Relaxed structures: amorphous In57Ge26Sn17 oxide

A learned potential made each cell by melting and quenching, and DFT then relaxed it at 0 K.

A cell of the glass, with its volume free (Ge10In22O65Sn6), relaxed in r2SCAN+rVV10:
103
Lattice="11.0498 0 0 0 11.0498 0 0 0 11.0498" pbc="T T T"
O 2.32 6.528 0.015
O 4.93 8.892 0.002
O 8.148 8.638 0.115
O 8.522 1.025 0.367
In 6.474 1.444 0.35
Ge 9.86 2.089 0.525
O 4.338 1.281 0.592
O 2.197 3.337 0.574
Ge 10.01 5.118 0.706
O 0.127 8.396 0.936
O 9.123 3.616 1.09
O 5.26 3.76 1.205
O 8.726 6.279 1.175
In 0.592 10.473 1.391
O 2.734 9.795 1.549
In 6.775 5.252 1.554
O 6.377 10.668 1.637
O 0.013 1.6 1.723
O 0.255 5.335 1.811
O 5.402 6.776 1.8
In 1.531 7.118 1.816
Sn 9.328 8.328 1.773
Sn 5.967 8.75 1.756
O 9.668 10.236 2.284
O 6.901 2.129 2.546
In 1.604 3.932 2.552
In 4.751 2.092 2.707
O 2.761 5.592 2.692
In 7.965 0.237 2.84
O 7.581 8.161 2.789
O 2.548 2.265 3.266
O 10.125 7.517 3.451
O 4.874 8.836 3.474
O 1.043 10.523 3.521
O 7.597 5.159 3.572
In 4.149 6.773 3.562
O 2.063 8.012 3.703
In 3.069 9.983 3.703
In 0.108 1.269 3.874
In 8.239 3.29 4.144
O 0.09 3.416 4.054
O 9.127 1.446 4.187
O 4.238 0.673 4.256
In 8.286 7.012 4.434
O 4.758 3.448 4.495
O 7.403 10.288 4.538
In 0.249 8.738 4.712
Sn 3.125 2.204 5.233
In 5.643 9.587 5.41
O 4.31 6.573 5.543
O 10.401 10.537 5.551
Ge 0.336 4.046 5.725
O 2.189 3.987 5.668
O 1.306 1.335 5.813
O 7.154 2.397 5.765
O 0.379 5.828 5.753
O 9.42 3.941 5.924
O 6.967 7.868 5.914
O 3.604 9.68 5.853
Ge 5.682 3.318 6.003
O 9.603 7.884 6.005
In 8.168 0.307 6.106
In 2.51 6.132 6.193
O 1.297 8.121 6.597
Ge 0.131 0.417 6.789
O 4.435 2.291 6.835
O 6.033 4.737 6.926
O 6.275 10.906 6.903
Ge 8.135 8.16 7.225
O 9.712 1.343 7.289
Sn 10.853 6.908 7.411
Ge 9.582 3.153 7.544
O 0.253 3.508 7.478
In 2.838 9.283 7.696
O 8.726 9.817 7.681
O 8.855 6.486 7.86
O 0.941 10.601 8.054
O 1.559 5.939 8.166
In 5.292 0.956 8.297
O 3.759 7.484 8.507
O 8.432 3.305 8.785
In 6.698 4.391 8.796
O 7.118 8.149 8.766
O 3.861 10.688 8.928
O 10.523 8.123 9.004
O 2.812 2.51 9.281
Ge 2.715 6.316 9.45
Ge 0.388 9.547 9.483
O 5.689 2.746 9.639
O 4.132 5.183 9.594
In 5.448 7.391 9.71
In 8.289 10.227 9.75
O 6.572 0.206 9.75
O 2.025 9.063 9.813
In 8.669 6.951 9.949
O 10.184 5.51 10.094
O 10.869 2.48 10.163
O 6.797 5.809 10.326
Ge 1.537 2.16 10.418
O 10.322 10.518 10.371
Sn 4.037 3.444 10.652
O 1.702 0.473 10.878
Sn 3.49 10.437 10.877

A cell of the glass, with its volume free (Ge9In20O62Sn7), relaxed in r2SCAN+rVV10:
98
Lattice="10.8171 0 0 0 10.8171 0 0 0 10.8171" pbc="T T T"
Sn 2.97 4.371 0.104
In 9.228 3.402 0.191
O 3.754 9.666 0.308
O 6.885 0.731 0.432
Sn 3.436 0.828 0.486
O 9.157 9.985 0.483
O 3.131 6.427 0.841
Ge 7.369 9.848 0.801
O 7.266 3.434 1.021
O 4.729 4.112 1.064
O 7.551 8.012 1.138
O 10.642 2.224 1.207
In 0.015 0.189 1.266
O 0.853 7.732 1.342
In 9.668 8.052 1.254
O 1.475 4.554 1.39
O 1.997 0.481 1.887
In 5.049 6.083 1.912
O 9.641 4.492 2.046
O 4.567 1.277 2.071
In 6.51 1.917 2.272
Sn 1.839 6.379 2.457
O 7.133 10.013 2.658
Sn 0.533 3.362 2.778
O 7 5.761 2.835
O 4.942 7.847 3.037
O 10.189 9.897 3.05
O 8.391 1.539 3.128
Ge 8.715 5.535 3.107
O 9.249 7.209 3.142
In 6.999 7.912 3.358
O 3.583 5.716 3.495
In 3.147 0.996 3.602
O 2.372 2.915 3.662
O 2.27 7.971 3.694
O 0.862 5.241 3.791
Sn 8.511 10.593 4.14
O 10.591 2.401 4.345
O 6.289 2.861 4.319
Ge 3.864 7.365 4.521
In 0.764 9.253 4.522
O 9.05 4.934 4.732
In 8.502 2.9 4.827
O 1.868 0.1 5.02
O 4.66 0.676 5.036
In 2.859 4.427 5.039
O 7.653 8.872 5.135
O 5.689 6.539 5.192
O 4.25 8.784 5.514
O 10.775 7.723 5.632
O 7.55 0.942 5.651
Ge 5.918 1.721 5.651
In 0.055 5.667 5.706
O 9.79 10.474 5.769
O 2.868 6.455 5.894
In 0.867 2.045 6.163
O 4.458 4.036 6.31
O 1.267 4.12 6.382
Ge 5.769 5.242 6.44
O 7.214 4.287 6.59
In 5.972 8.285 6.647
In 3.427 10.508 6.562
O 9.469 2.587 6.717
In 9.202 8.365 6.743
O 2.756 1.666 7.02
O 5.653 1.882 7.374
Sn 9.109 0.706 7.508
O 9.824 5.959 7.572
O 1.991 9.456 7.68
O 5.324 6.327 7.77
O 7.591 7.708 7.782
O 5.018 9.761 7.778
O 0.255 1.023 8.038
In 8.695 4.084 8.035
In 3.182 6.561 7.953
In 3.87 2.887 8.197
O 9.923 9.543 8.314
O 7.508 10.742 8.271
Ge 0.719 10.192 8.576
O 3.168 4.723 8.991
O 1.319 6.879 9.141
O 8.46 2.26 9.244
Ge 10.578 6.088 9.209
Sn 6.579 1.357 9.265
O 3.819 7.981 9.314
O 5.611 3.156 9.533
Ge 4.742 9.518 9.533
O 4.663 0.602 9.625
O 10.477 4.37 9.594
O 7.754 4.926 9.729
In 7.335 7.148 9.776
O 9.49 7.072 10.186
O 6.367 9.14 10.176
O 2.792 2.44 10.332
O 1.097 10.116 10.316
Ge 6.252 4.355 10.673
In 2.234 8.218 10.657
O 5.824 6.097 10.776

A cell of the glass, with its volume free (Ge10In22O65Sn6), relaxed in r2SCAN+rVV10:
103
Lattice="11.0479 0 0 0 11.0479 0 0 0 11.0479" pbc="T T T"
In 10.424 10.719 0.024
O 8.273 3.685 0.135
O 1.006 4.618 0.059
O 3.182 6.302 0.099
O 4.694 9.127 0.158
O 9.093 9.003 0.347
In 1.475 7.655 0.432
In 10.083 4.764 0.703
O 6.557 7.194 0.686
Ge 4.895 10.797 0.725
O 3.074 2.75 0.765
O 5.564 4.194 0.811
O 10.753 2.483 0.992
O 5.679 1.339 1.085
O 0.989 9.672 1.119
Ge 7.481 8.549 1.159
O 6.603 10.081 1.363
In 2.572 4.764 1.462
O 0.117 6.541 1.527
In 7.669 0.764 1.923
O 3.583 10.883 2.043
O 9.786 0.268 2.287
O 2.749 8.206 2.333
Ge 6.069 3.687 2.411
Ge 10.826 1.7 2.532
Ge 2.05 9.963 2.505
In 3.182 1.835 2.745
O 7.479 2.669 2.746
O 9.108 5.143 2.655
O 8.334 8.245 2.663
O 1.275 0.8 2.978
O 1.844 3.532 3.043
O 3.676 5.684 3.049
Sn 9.924 6.927 3.028
O 4.725 3.031 3.329
Ge 3.992 7.4 3.344
O 5.626 7.865 3.505
O 10.951 8.626 3.473
O 6.448 4.908 3.658
O 10.358 2.84 3.799
O 7.683 10.962 3.944
In 9.315 9.74 4.022
In 8.44 3.848 4.236
O 0.342 6.013 4.296
O 2.111 9.815 4.286
Sn 0.837 4.049 4.668
In 4.393 4.543 4.811
In 6.861 6.778 4.805
O 8.894 7.456 4.838
In 1.305 7.876 4.818
O 3.346 1.277 4.915
O 3.321 7.492 5.036
In 1.448 0.388 5.424
O 10.416 10.825 5.579
O 2.521 4.42 5.742
In 7.58 0.608 5.855
O 8.464 2.45 5.876
O 7.951 5.155 5.893
O 0.797 2.297 6.008
O 5.204 3.079 6.248
O 10.608 4.469 6.221
O 5.351 5.803 6.176
Ge 4.476 1.451 6.28
In 9.774 6.323 6.339
O 6.371 8.281 6.391
O 5.696 0.266 6.464
O 0.236 7.804 6.571
O 8.498 9.949 6.845
In 4.411 7.598 6.853
Sn 10.104 2.77 7.173
In 6.692 4.163 7.367
O 1.133 10.419 7.367
Ge 10.261 10.511 7.404
In 2.227 3.365 7.478
O 3.245 1.49 7.582
Ge 7.544 8.638 7.611
O 8.713 7.261 7.844
O 2.77 6.527 7.907
O 3.984 9.556 7.972
O 9.614 1.023 8.051
O 8.631 3.613 8.335
In 1.277 8.06 8.275
O 0.506 3.148 8.589
In 2.514 11.025 8.909
O 5.013 7.37 9.037
O 10.32 9.576 8.957
O 6.334 2.283 9.063
O 5.806 4.952 9.149
O 3.313 3.762 9.267
O 7.431 8.889 9.31
Sn 3.892 5.691 9.383
Ge 4.226 8.829 9.581
Sn 9.315 7.878 9.733
Sn 8.167 2.282 9.777
O 0.197 7.256 9.813
O 2.418 8.869 9.857
O 1.003 0.67 10.163
O 4.107 0.466 10.263
In 4.782 2.53 10.453
In 1.262 2.674 10.543
O 8.923 6.144 10.584
In 7.015 5.42 10.812
O 8.601 0.76 10.926

A cell of the glass, with its volume free (Ge10In20O62Sn6), relaxed in r2SCAN+rVV10:
98
Lattice="10.7825 0 0 0 10.7825 0 0 0 10.7825" pbc="T T T"
O 4.388 3.081 0.065
O 1.143 7.702 0.126
O 1.859 10.648 0.078
Sn 5.985 10.604 0.133
O 6.857 4.118 0.385
O 9.236 7.19 0.392
O 7.52 1.395 0.885
In 9.68 9.186 0.984
O 10.273 0.474 1.067
O 1.71 2.449 1.07
O 0.542 5.443 1.172
In 8.078 5.637 1.212
O 3.469 8.166 1.208
Ge 5.155 7.238 1.391
Ge 1.194 0.72 1.615
O 4.926 0.705 1.575
In 5.904 2.628 1.596
O 5.755 9.008 1.568
O 9.121 3.843 1.816
In 1.961 6.816 1.904
O 4.04 5.808 1.986
O 6.69 6.723 2.323
O 0.22 8.254 2.436
In 0.308 3.766 2.452
O 8.507 9.749 2.613
In 3.924 9.87 2.624
In 8.837 1.026 2.655
O 1.985 10.495 2.803
O 0.369 1.742 3.004
O 4.601 3.157 3.163
Ge 3.756 4.654 3.338
O 1.975 4.855 3.299
O 7.343 2.372 3.415
In 6.874 8.717 3.399
O 4.809 8.262 3.837
O 2.239 7.546 3.964
Ge 0.557 8.146 4.105
O 4.11 0.347 4.361
In 5.717 1.629 4.54
O 10.46 6.538 4.476
O 10.353 3.678 4.648
O 6.721 10.496 4.672
O 9.397 0.994 4.784
O 4.218 5.428 4.838
O 8.204 8.293 5.003
In 0.687 1.586 5.079
In 8.335 3.274 5.231
O 2.265 3.145 5.323
O 7.762 5.424 5.306
In 1.097 4.917 5.388
Ge 8.902 6.733 5.384
Sn 3.788 7.387 5.351
O 0.415 9.19 5.445
Sn 8.386 10.364 5.746
O 6.278 3.128 5.801
Ge 3.614 10.644 5.969
O 2.154 0.682 6.337
In 5.649 4.935 6.444
O 2.037 6.52 6.49
O 3.662 9.026 6.488
O 5.218 6.936 6.714
O 4.704 1.006 6.914
O 7.672 1.127 6.922
O 9.622 6.788 6.977
O 0.025 1.492 7.202
In 2.904 2.579 7.197
O 9.417 9.605 7.24
O 9.045 3.79 7.265
In 0.44 8.241 7.363
O 1.047 4.079 7.579
Ge 6.242 0.659 7.805
O 3.898 4.392 7.845
O 6.563 9.68 7.797
Ge 10.429 3.01 7.959
O 6.582 4.716 8.3
In 8.445 5.583 8.28
Sn 2.294 5.636 8.378
O 1.709 9.497 8.408
In 5.357 7.911 8.573
O 7.456 7.372 8.674
O 0.472 6.475 8.823
Sn 8.332 9.113 8.828
O 3.342 7.232 9.003
In 0.602 0.379 9.114
O 2.31 1.936 9.087
O 6.102 1.245 9.419
O 10.229 2.277 9.573
O 10.12 9.46 9.671
In 5.238 4.677 9.823
O 4.578 9.539 9.779
O 9.401 4.95 10.022
O 2.407 4.68 10.149
Sn 2.639 8.855 10.11
Ge 2.671 2.968 10.471
Ge 10.7 6.327 10.533
O 5.517 6.65 10.534
O 7.65 9.629 10.58
In 8.652 2.912 10.745

A cell of the glass, with its volume free (Ge9In22O65Sn7), relaxed in r2SCAN+rVV10:
103
Lattice="10.909 0 0 0 10.909 0 0 0 10.909" pbc="T T T"
O 1.414 5.033 0.233
O 0.216 10.463 0.199
In 8.495 3.437 0.349
In 8.874 10.852 0.254
In 8.505 7.253 0.434
O 10.019 1.947 0.532
O 2.129 2.452 0.487
O 3.857 4.699 0.59
O 6.485 7.073 0.631
O 7.278 1.234 0.742
O 9.476 5.275 0.664
O 4.921 9.801 0.789
Sn 2.72 6.449 0.872
O 2.192 9.122 1.339
O 8.13 9.163 1.387
O 10.257 7.658 1.581
O 4.47 1.634 1.801
In 3.303 10.852 1.844
In 6.078 8.551 2.122
O 3.994 7.413 2.229
In 2.868 3.036 2.372
In 10.593 5.675 2.436
Sn 10.555 1.872 2.537
O 1.582 6.703 2.483
O 9.38 0.212 2.555
O 1.442 0.875 2.561
O 8.456 3.095 2.553
O 0.576 3.677 2.719
O 6.075 5.355 2.789
Sn 9.773 9.136 2.776
In 7.101 1.216 2.879
Ge 2.174 8.333 3.113
O 8.572 5.821 3.199
Ge 7.426 4.418 3.421
O 6.404 10.236 3.379
O 3.43 4.641 3.583
Sn 4.609 6.229 3.824
O 0.626 9.037 3.801
O 3.143 9.871 3.761
O 6.206 2.926 3.895
O 8.597 8.451 4.206
O 5.582 7.993 4.255
O 2.54 2.384 4.428
O 10.658 1.797 4.623
O 10.812 5.682 4.6
O 2.837 7.443 4.635
In 1.715 0.444 4.662
O 7.818 0.992 4.945
In 0.738 3.729 4.882
Sn 7.06 9.313 5.121
O 7.896 4.389 5.227
In 8.834 6.451 5.237
In 3.866 3.671 5.476
O 5.199 5.36 5.643
In 3.949 8.985 5.749
Sn 6.986 2.647 5.759
In 1.07 6.939 5.861
O 2.149 5.006 6.016
In 9.542 0.698 6.186
O 5.68 10.013 6.345
O 0.497 10.672 6.268
O 7.187 7.33 6.358
O 10.104 7.558 6.46
O 3.1 10.907 6.534
O 5.206 2.408 6.583
O 8.356 9.92 6.708
O 10.888 3.727 6.897
Ge 5.813 6.398 7.023
O 2.127 8.545 6.994
O 2.646 2.841 7.063
O 8.336 2.294 7.191
O 4.377 7.406 7.19
Ge 1.636 10.227 7.584
Ge 1.716 4.312 7.678
Sn 3.85 1.505 7.941
Ge 9.759 2.969 8.04
O 0.92 5.995 8.012
In 9.534 8.66 8.099
In 6.745 10.275 8.192
O 10.283 1.347 8.442
O 6.209 5.463 8.406
In 2.737 7.113 8.54
O 2.126 0.645 8.736
O 3.098 5.001 8.811
O 0.52 9.421 8.791
O 5.375 0.684 9.007
O 5.871 8.682 9.136
O 1.144 3.446 9.208
O 9.289 4.046 9.292
O 8.461 10.047 9.347
O 9.349 7.165 9.486
O 3.963 2.731 9.594
O 2.973 9.378 9.654
In 10.73 5.638 9.82
In 0.735 1.462 10.092
Ge 4.595 8.878 10.237
Ge 2.655 3.849 10.293
O 4.06 7.127 10.334
In 5.619 5.522 10.395
O 1.372 7.412 10.385
Ge 1.306 9.18 10.525
In 5.463 1.927 10.82
O 6.531 3.737 10.848

A cell of the glass, with its volume free (Ge10In22O65Sn6), relaxed in r2SCAN+rVV10:
103
Lattice="11.0689 0 0 0 11.0689 0 0 0 11.0689" pbc="T T T"
O 3.823 10.448 0.116
O 9.22 4.2 0.206
O 2.946 5.871 0.399
Sn 5.139 1.001 0.547
O 3.485 2.186 0.456
O 1.028 3.606 0.539
O 7.396 6.031 0.677
O 0.686 0.605 0.78
In 6.683 8.711 0.822
O 5.065 7.549 0.922
O 0.005 6.116 1.033
Ge 10.091 0.973 1.129
O 6.611 2.479 1.071
Ge 10.628 4.196 1.315
In 1.835 9.951 1.255
O 6.299 10.63 1.415
O 8.539 8.271 1.544
In 2.859 3.891 1.566
O 4.793 4.785 1.755
O 9.129 10.881 1.95
O 10.103 2.46 2.068
In 8.689 6.252 2.334
In 3.906 6.691 2.405
O 2.627 8.36 2.448
O 0.135 9.139 2.424
O 4.939 1.494 2.728
Ge 9.464 9.256 2.73
In 6.098 3.525 2.78
O 2.072 5.547 2.824
O 10.2 4.739 2.948
O 2.543 0.059 3.207
In 0.726 7.221 3.347
In 6.709 0.047 3.378
O 2.703 2.993 3.517
O 7.733 4.778 3.461
Ge 3.481 1.442 3.734
O 7.353 2.003 3.782
O 9.637 7.594 3.758
In 9.213 2.989 3.958
O 8.26 9.785 3.999
In 3.184 9.384 4.177
O 5.217 9.908 4.289
O 3.936 6.459 4.438
O 5.585 4.04 4.788
In 2.549 4.859 4.769
O 6.657 7.082 4.935
O 0.563 5.76 4.954
O 1.446 8.52 4.987
O 9.833 1.466 5.349
O 4.248 1.317 5.381
Sn 7.222 5.221 5.395
In 8.317 8.265 5.52
O 6.981 0.352 5.83
In 6.302 2.349 5.75
O 8.238 3.541 5.982
Ge 8.769 0.318 6.142
O 8.908 6.272 6.156
In 4.829 7.003 6.191
O 3.696 8.803 6.236
In 5.229 10.303 6.348
O 2.717 3.721 6.424
Ge 10.64 5.994 6.364
O 1.752 0.688 6.525
O 9.34 9.792 6.515
Ge 1.929 8.035 6.623
O 2.718 6.453 6.838
O 6.015 5.425 7.081
O 0.151 7.508 7.053
O 6.498 8.652 7.109
Sn 3.194 1.881 7.179
O 11.014 4.611 7.362
O 5.22 2.74 7.523
In 9.706 2.998 7.621
O 8.628 1.111 7.757
In 0.431 0.132 7.974
O 4.282 0.148 7.953
O 1.796 9.05 8.1
In 2.081 4.816 8.173
Ge 5.332 4.304 8.322
O 0.052 2.048 8.775
Ge 6.264 8.232 8.804
O 2.74 2.897 8.868
O 8.324 3.951 8.925
O 4.052 5.31 8.955
O 4.526 8.363 9.042
In 11.049 8.168 9.118
O 9.276 7.186 9.22
Sn 3.348 9.949 9.242
O 10.217 10.073 9.182
O 1.002 6.142 9.422
O 6.568 6.613 9.368
In 8.344 10.932 9.437
O 1.85 0.083 9.532
O 7.118 9.308 9.899
O 6.54 1.087 9.951
O 6.042 4.048 9.952
Sn 8.384 5.721 10.029
In 1.606 1.963 10.338
Sn 7.624 2.762 10.475
O 9.139 1.364 10.742
In 5.11 5.787 10.853
O 1.371 8.358 10.868
Ge 1.405 6.573 11.067
